Relaxed structures: Si0.09375Ge0.90625/Si0.15625Ge0.84375 on Si0.25Ge0.75(001)

Each layer is strained to the substrate's lattice, and an alloy is one quasirandom cell.

A superlattice of the two layers (Ge82Si14), relaxed in r2SCAN:
96
Lattice="7.9139 0 0 0 7.9139 0 0 0 33.8278" pbc="T T T"
Si 0.017 0.011 0.739
Ge 3.939 0.035 0.716
Ge 3.968 3.923 0.677
Ge 7.905 3.945 0.714
Si 1.958 0.012 2.083
Ge 5.958 0.032 2.116
Ge 1.988 3.946 2.101
Ge 5.927 3.924 2.137
Ge 1.975 1.947 3.5
Si 5.937 1.973 3.525
Ge 5.934 5.94 3.518
Ge 1.978 5.967 3.482
Ge 3.979 1.971 4.909
Ge 7.89 1.975 4.911
Ge 0.006 5.938 4.926
Ge 3.95 5.943 4.928
Ge 3.96 0.004 6.349
Ge 7.911 0.003 6.345
Ge 0.001 3.954 6.341
Ge 3.956 3.953 6.345
Ge 1.977 0.005 7.765
Ge 1.973 3.952 7.771
Ge 5.941 3.958 7.777
Ge 5.936 7.913 7.77
Ge 1.974 1.975 9.194
Ge 5.941 1.97 9.2
Ge 1.974 5.939 9.192
Ge 5.941 5.944 9.2
Ge 0.005 1.947 10.633
Ge 3.952 1.974 10.611
Ge 3.957 5.939 10.614
Ge 0.001 5.966 10.636
Si 0.022 0.002 12.042
Ge 3.932 0.002 12.046
Ge 3.961 3.954 12.03
Ge 7.91 3.954 12.024
Ge 5.964 0.026 13.427
Ge 1.974 3.959 13.439
Si 1.95 7.912 13.409
Ge 5.94 3.931 13.461
Ge 1.968 1.942 14.815
Si 5.943 1.967 14.837
Ge 5.945 5.946 14.845
Ge 1.966 5.973 14.83
Ge 7.889 1.948 16.236
Ge 3.98 1.966 16.21
Ge 3.957 5.949 16.246
Ge 7.912 5.966 16.283
Ge 3.96 3.947 17.642
Ge 3.966 0.011 17.664
Si 7.903 0.018 17.66
Ge 7.909 3.939 17.652
Ge 1.946 0.014 19.04
Ge 5.966 0.035 19.073
Ge 1.977 3.944 19.06
Ge 5.935 3.924 19.084
Ge 1.994 1.974 20.494
Si 5.922 1.976 20.492
Ge 1.963 5.94 20.458
Ge 5.949 5.939 20.466
Si 3.984 1.976 21.843
Ge 7.886 1.98 21.894
Ge 0 5.934 21.914
Ge 3.955 5.939 21.858
Ge 3.962 0.031 23.247
Ge 3.962 3.927 23.249
Si 7.911 0.005 23.27
Si 7.911 3.953 23.272
Ge 1.955 0.008 24.651
Ge 5.961 0.003 24.655
Ge 1.951 3.949 24.657
Ge 5.965 3.954 24.662
Ge 1.964 1.975 26.087
Ge 5.95 1.974 26.086
Ge 1.969 5.939 26.081
Ge 5.946 5.939 26.08
Ge -0.001 1.951 27.528
Ge 3.958 1.98 27.487
Ge 3.962 5.934 27.492
Ge 7.909 5.961 27.533
Ge 3.961 0.003 28.909
Si 7.91 0.007 28.923
Ge 7.907 3.949 28.929
Ge 3.963 3.954 28.919
Ge 1.955 0.004 30.303
Ge 5.96 0.033 30.323
Ge 1.979 3.952 30.336
Ge 5.935 3.925 30.367
Ge 1.969 5.946 31.736
Ge 5.945 5.952 31.736
Ge 2.001 1.967 31.751
Si 5.917 1.962 31.758
Ge 7.891 1.946 33.14
Si 3.981 1.965 33.11
Ge 3.96 5.949 33.14
Ge 7.912 5.967 33.177
